Relaxed structures from a DFT study of Mg on Ir's site at the coherent twin boundary on (111) in Ir (Fm-3m)

They can include metastable forms and reference structures, such as a clean host or a free molecule. Learned potentials proposed many of the starting structures, and made any amorphous part.

A guest at one site (Ir191Mg), relaxed in r2SCAN:
192
Lattice="8.1569 -4.7094 0 0 9.4187 0 0 0 35.5277" pbc="T T T"
Ir 4.078 -2.355 -0.003
Ir 6.796 -2.353 -0.003
Mg 0 0 -0.003
Ir 2.721 0 -0.003
Ir 5.438 0 -0.003
Ir 1.361 2.357 -0.003
Ir 4.078 2.355 -0.003
Ir 6.796 2.353 -0.003
Ir 0 4.709 -0.003
Ir 2.719 4.709 -0.003
Ir 5.436 4.709 -0.003
Ir 1.361 7.062 -0.003
Ir 5.449 -3.146 2.206
Ir 1.366 -0.789 2.23
Ir 4.078 -0.788 2.216
Ir 6.8 -0.784 2.216
Ir 0 1.577 2.23
Ir 2.708 1.563 2.206
Ir 5.436 1.572 2.216
Ir 1.357 3.925 2.216
Ir 4.079 3.922 2.216
Ir 6.791 3.921 2.23
Ir 0 6.292 2.206
Ir 2.721 6.281 2.216
Ir 6.799 -3.925 4.44
Ir 5.443 -1.571 4.439
Ir 1.358 0.784 4.44
Ir 4.075 0.781 4.439
Ir 6.796 0.79 4.439
Ir 2.714 3.139 4.439
Ir 1.361 5.499 4.439
Ir 4.082 5.49 4.439
Ir 0 7.85 4.44
Ir 2.725 -1.573 4.454
Ir 0 3.147 4.454
Ir 5.432 3.136 4.454
Ir 4.076 -2.353 6.643
Ir 0 0 6.646
Ir 4.081 2.356 6.643
Ir 0 4.707 6.643
Ir 6.796 -2.355 6.654
Ir 2.719 0.001 6.654
Ir 5.438 0 6.65
Ir 1.36 2.354 6.654
Ir 6.798 2.354 6.654
Ir 2.719 4.709 6.65
Ir 5.438 4.71 6.654
Ir 1.359 7.064 6.654
Ir 5.439 -3.14 8.878
Ir 1.359 -0.785 8.879
Ir 4.078 -0.785 8.88
Ir 6.798 -0.785 8.88
Ir 0 1.569 8.879
Ir 2.718 1.569 8.878
Ir 5.438 1.57 8.88
Ir 1.359 3.925 8.88
Ir 4.079 3.924 8.88
Ir 6.798 3.925 8.879
Ir 0 6.28 8.878
Ir 2.719 6.279 8.88
Ir 4.078 -2.355 11.107
Ir 6.798 -2.354 11.109
Ir 0 0 11.109
Ir 2.719 -0.001 11.109
Ir 5.438 0 11.107
Ir 1.359 2.355 11.109
Ir 4.078 2.355 11.107
Ir 6.797 2.355 11.109
Ir 0 4.709 11.107
Ir 2.719 4.709 11.107
Ir 5.438 4.709 11.109
Ir 1.36 7.064 11.109
Ir 6.797 -3.924 13.317
Ir 2.719 -1.57 13.317
Ir 5.437 -1.57 13.317
Ir 1.36 0.785 13.317
Ir 4.079 0.785 13.317
Ir 6.798 0.784 13.317
Ir 0 3.14 13.317
Ir 2.719 3.14 13.317
Ir 5.437 3.139 13.317
Ir 1.359 5.494 13.317
Ir 4.078 5.495 13.317
Ir 0 7.849 13.317
Ir 5.438 -3.14 15.54
Ir 1.36 -0.785 15.54
Ir 4.078 -0.785 15.54
Ir 6.798 -0.785 15.54
Ir 0 1.57 15.54
Ir 2.719 1.57 15.54
Ir 5.438 1.57 15.54
Ir 1.359 3.925 15.54
Ir 4.078 3.924 15.54
Ir 6.797 3.924 15.54
Ir 0 6.28 15.54
Ir 2.719 6.279 15.54
Ir 4.078 -2.355 17.76
Ir 6.797 -2.355 17.76
Ir 0 0 17.76
Ir 2.719 0 17.76
Ir 5.438 0 17.76
Ir 1.36 2.355 17.76
Ir 4.078 2.355 17.76
Ir 6.797 2.355 17.76
Ir 0 4.709 17.76
Ir 2.719 4.709 17.76
Ir 5.438 4.709 17.76
Ir 1.36 7.064 17.76
Ir 6.797 -3.924 19.98
Ir 2.719 -1.57 19.98
Ir 5.438 -1.57 19.98
Ir 1.36 0.785 19.98
Ir 4.078 0.785 19.98
Ir 6.798 0.785 19.98
Ir 0 3.139 19.98
Ir 2.719 3.139 19.98
Ir 5.438 3.14 19.98
Ir 1.359 5.494 19.98
Ir 4.078 5.495 19.98
Ir 0 7.849 19.98
Ir 5.437 -3.139 22.203
Ir 1.36 -0.785 22.204
Ir 4.079 -0.785 22.204
Ir 6.798 -0.784 22.204
Ir 0 1.57 22.204
Ir 2.719 1.57 22.203
Ir 5.437 1.57 22.204
Ir 1.359 3.925 22.204
Ir 4.078 3.924 22.204
Ir 6.797 3.924 22.204
Ir 0 6.279 22.203
Ir 2.719 6.279 22.204
Ir 4.078 -2.355 24.414
Ir 6.797 -2.355 24.411
Ir 0 0 24.412
Ir 2.719 0.001 24.411
Ir 5.438 0 24.414
Ir 1.36 2.355 24.411
Ir 4.078 2.355 24.414
Ir 6.798 2.354 24.411
Ir 0 4.709 24.414
Ir 2.719 4.709 24.414
Ir 5.438 4.71 24.411
Ir 1.359 7.063 24.411
Ir 6.798 -3.925 26.642
Ir 2.718 -1.569 26.643
Ir 5.438 -1.57 26.641
Ir 1.359 0.785 26.642
Ir 4.078 0.785 26.641
Ir 6.798 0.785 26.641
Ir 0 3.139 26.643
Ir 2.719 3.139 26.641
Ir 5.439 3.14 26.643
Ir 1.359 5.494 26.641
Ir 4.079 5.494 26.641
Ir 0 7.849 26.642
Ir 4.081 -2.356 28.877
Ir 6.798 -2.354 28.867
Ir 0 0 28.875
Ir 2.719 -0.001 28.867
Ir 5.438 0 28.87
Ir 1.359 2.355 28.867
Ir 4.076 2.353 28.877
Ir 6.796 2.355 28.867
Ir 0 4.712 28.877
Ir 2.719 4.709 28.87
Ir 5.438 4.708 28.867
Ir 1.36 7.065 28.867
Ir 5.432 -3.136 31.067
Ir 1.358 -0.784 31.081
Ir 4.075 -0.781 31.082
Ir 6.796 -0.79 31.082
Ir 0 1.568 31.081
Ir 2.725 1.573 31.067
Ir 5.443 1.571 31.082
Ir 1.361 3.919 31.082
Ir 4.082 3.929 31.082
Ir 6.799 3.925 31.081
Ir 0 6.272 31.067
Ir 2.714 6.28 31.082
Ir 6.791 -3.921 33.291
Ir 2.708 -1.563 33.314
Ir 5.436 -1.572 33.305
Ir 1.366 0.789 33.291
Ir 4.078 0.788 33.305
Ir 6.8 0.784 33.305
Ir 0 3.127 33.314
Ir 2.721 3.138 33.305
Ir 5.449 3.146 33.314
Ir 1.357 5.493 33.305
Ir 4.079 5.497 33.305
Ir 0 7.842 33.291
